Relaxed surfaces of BaSn2As2 (R-3m)

Miller indices refer to the conventional cell with roughly a = 4.3 Å, c = 27.4 Å. A slab's termination, or an adsorbate's site, needn't be the most stable one. Unless it was free, the lattice is the bulk crystal's, which may come from another functional.

A (0001) slab (4 As, 2 Ba and 4 Sn atoms), relaxed in r2SCAN+rVV10:
10
Lattice="4.2889 0 0 -2.1445 3.7143 0 0 0 31.8835" pbc="T T F"
Sn 0 0 7.87
As 2.144 1.238 9.24
Ba 0 2.476 11.362
As 0 0 13.495
Sn 2.144 1.238 14.82
Sn 0 2.476 17.063
As 0 0 18.388
Ba 2.144 1.238 20.522
As 0 2.476 22.644
Sn 0 0 24.014
